Relaxed structures: Fm-3m BaF2(110) on Pm-3m Sr3BiN(110)

3 cells of BaF2(110) on 2 of Sr3BiN(110), with [1-1-2] along [1-10]; the film is strained by −2.3% and −2.3% in the plane and +2.2% along its normal. The learned potential PET-MAD placed the film on the substrate, for up to three pairs of terminations. DFT then relaxed up to 6 Å on each side of the interface, with the rest of the substrate held and the rest of the film rigid, and the same atoms of each slab alone.

The interface (27 Ba, 12 Bi, 54 F, 12 N and 36 Sr atoms), relaxed in r2SCAN+rVV10:
141
Lattice="0 7.3668 0 -10.4183 0 0 0 0 56" pbc="T T F"
Sr -7.814 2.093 7.507
Sr -2.604 2.093 7.507
Sr -10.416 7.148 8.831
Sr -5.206 7.148 8.831
N -7.817 0.215 8.9
N -2.608 0.215 8.9
Bi -5.208 3.574 9.039
Bi 0.001 3.574 9.039
Sr -7.811 5.397 10.567
Sr -2.602 5.397 10.567
Sr -7.813 1.712 10.916
Sr -2.604 1.712 10.916
Bi -5.209 0 12.594
Bi 0 0 12.594
N -7.814 3.683 12.594
Sr -5.209 3.683 12.594
N -2.605 3.683 12.594
Sr 0 3.683 12.594
Sr -7.814 1.842 14.435
Sr -2.605 1.842 14.435
Sr -7.814 5.525 14.435
Sr -2.605 5.525 14.435
N -7.814 0 16.277
Sr -5.209 0 16.277
N -2.605 0 16.277
Sr 0 0 16.277
Bi -5.209 3.683 16.277
Bi 0 3.683 16.277
Sr -7.814 1.842 18.119
Sr -2.605 1.842 18.119
Sr -7.814 5.525 18.119
Sr -2.605 5.525 18.119
Bi -5.209 0 19.96
Bi 0 0 19.96
N -7.814 3.683 19.96
Sr -5.209 3.683 19.96
N -2.605 3.683 19.96
Sr 0 3.683 19.96
Sr -7.814 1.842 21.802
Sr -2.605 1.842 21.802
Sr -7.814 5.525 21.802
Sr -2.605 5.525 21.802
Sr -5.188 0.003 23.633
Sr -0.025 0.003 23.588
Bi -10.384 3.63 23.634
Bi -5.258 3.654 23.638
N -2.581 7.346 23.587
N -7.845 0.005 23.702
Sr -2.502 5.396 25.338
Sr -7.918 5.419 25.438
Sr -7.921 1.7 25.513
Sr -2.512 1.747 25.646
Bi -5.089 0.042 27.017
Sr -5.303 3.498 27.226
N -2.628 3.751 27.21
Bi -0.084 7.285 27.303
Sr -0.062 3.553 27.787
N -7.752 4.111 27.772
Sr -3.16 5.424 28.739
Sr -7.598 6.491 28.727
F -4.888 3.863 29.874
Ba -7.608 3.391 30.309
F -10.317 3.856 30.305
F -6.652 0.954 30.526
Ba -3.962 1.432 30.52
F -1.47 1.327 30.919
F -8.304 5.926 30.929
F -3.024 6.33 30.93
Ba -0.407 6.404 30.889
F -4.791 0.244 32.84
F -8.332 2.53 32.829
Ba -0.518 2.644 32.848
F -3.225 2.663 32.794
Ba -7.383 0.049 32.912
F -6.521 4.906 32.871
F -10.002 0.162 33.009
Ba -3.997 5.101 32.966
F -1.336 5.1 32.96
F -6.58 1.307 35.119
Ba -3.965 1.392 35.102
F -1.359 1.426 35.086
F -10.073 3.801 35.125
Ba -7.457 3.779 35.074
F -8.275 6.263 35.138
F -3.13 6.268 35.13
F -4.822 3.853 35.153
Ba -0.486 6.293 35.167
F -10.066 0.111 37.353
Ba -7.442 0.136 37.353
F -4.819 0.163 37.354
F -8.292 2.619 37.354
F -3.12 2.566 37.353
Ba -0.497 2.592 37.353
F -6.593 5.022 37.353
Ba -3.969 5.047 37.353
F -1.346 5.074 37.354
F -6.593 1.339 39.576
Ba -3.969 1.364 39.576
F -1.346 1.391 39.577
F -10.066 3.794 39.576
Ba -7.442 3.819 39.576
F -4.819 3.847 39.577
F -3.12 6.25 39.576
F -8.292 6.302 39.577
Ba -0.497 6.275 39.576
F -10.066 0.111 41.799
Ba -7.442 0.136 41.799
F -4.819 0.163 41.8
F -8.292 2.619 41.8
F -3.12 2.566 41.799
Ba -0.497 2.592 41.799
F -6.593 5.022 41.799
Ba -3.969 5.047 41.799
F -1.346 5.074 41.8
F -6.595 1.336 44.041
Ba -3.97 1.364 44.015
F -1.342 1.397 44.041
F -10.068 3.792 44.041
Ba -7.443 3.82 44.015
F -4.815 3.853 44.041
F -3.123 6.247 44.041
F -8.288 6.309 44.041
Ba -0.497 6.275 44.015
F -10.072 0.104 46.248
F -3.126 2.559 46.248
F -6.599 5.015 46.248
Ba -7.442 0.137 46.316
F -4.812 0.174 46.251
F -8.284 2.63 46.251
Ba -0.497 2.592 46.316
Ba -3.97 5.048 46.316
F -1.339 5.085 46.251
F -1.401 1.312 48.439
F -6.537 1.416 48.449
Ba -3.969 1.364 48.364
Ba -7.442 3.819 48.364
F -4.874 3.767 48.439
F -10.01 3.871 48.449
F -8.347 6.223 48.439
F -3.064 6.327 48.449
Ba -0.496 6.275 48.364

The strained slab of Fm-3m BaF2(110) alone (27 Ba and 54 F atoms), relaxed in r2SCAN+rVV10:
81
Lattice="0 7.3668 0 -10.4183 0 0 0 0 32" pbc="T T F"
F -1.409 1.29 7.141
F -6.557 1.376 7.138
F -4.881 3.746 7.141
F -10.03 3.832 7.138
F -8.354 6.201 7.141
F -3.084 6.287 7.138
Ba -3.983 1.333 7.204
Ba -7.456 3.788 7.204
Ba -0.51 6.244 7.204
F -10.087 0.068 9.325
Ba -7.456 0.105 9.264
F -4.824 0.144 9.324
F -3.141 2.524 9.325
F -8.296 2.6 9.324
Ba -0.51 2.561 9.264
F -6.614 4.979 9.325
Ba -3.983 5.016 9.264
F -1.351 5.056 9.324
F -6.609 1.303 11.538
F -1.356 1.365 11.538
F -10.082 3.759 11.538
F -4.829 3.82 11.538
F -3.136 6.214 11.538
F -8.302 6.276 11.538
Ba -3.983 1.333 11.563
Ba -7.455 3.788 11.563
Ba -0.51 6.244 11.563
F -10.079 0.079 13.777
Ba -7.455 0.105 13.776
F -4.832 0.132 13.777
F -3.134 2.535 13.777
F -8.305 2.587 13.777
Ba -0.51 2.56 13.776
F -6.606 4.991 13.777
Ba -3.983 5.016 13.776
F -1.359 5.043 13.777
F -6.606 1.307 16
Ba -3.983 1.332 15.999
F -1.359 1.36 16
F -10.079 3.763 16
Ba -7.455 3.788 15.999
F -4.832 3.815 16
F -3.134 6.218 16
Ba -0.51 6.244 15.999
F -8.305 6.271 16
F -10.079 0.079 18.223
Ba -7.455 0.105 18.222
F -4.832 0.132 18.223
F -3.134 2.535 18.223
F -8.305 2.587 18.223
Ba -0.51 2.56 18.222
F -6.606 4.991 18.223
Ba -3.983 5.016 18.222
F -1.359 5.043 18.223
Ba -3.983 1.333 20.438
Ba -7.456 3.788 20.438
Ba -0.51 6.244 20.438
F -6.608 1.305 20.465
F -1.355 1.366 20.465
F -10.081 3.76 20.465
F -4.828 3.822 20.465
F -3.136 6.216 20.465
F -8.301 6.277 20.465
F -10.085 0.072 22.672
Ba -7.456 0.105 22.74
F -4.825 0.143 22.674
F -3.139 2.528 22.672
F -8.298 2.598 22.674
Ba -0.51 2.561 22.74
F -6.612 4.983 22.672
Ba -3.983 5.016 22.74
F -1.352 5.054 22.674
Ba -3.982 1.332 24.787
Ba -7.455 3.788 24.787
Ba -0.509 6.243 24.787
F -1.415 1.28 24.863
F -6.55 1.384 24.872
F -4.887 3.736 24.863
F -10.023 3.84 24.872
F -8.36 6.192 24.863
F -3.077 6.295 24.872
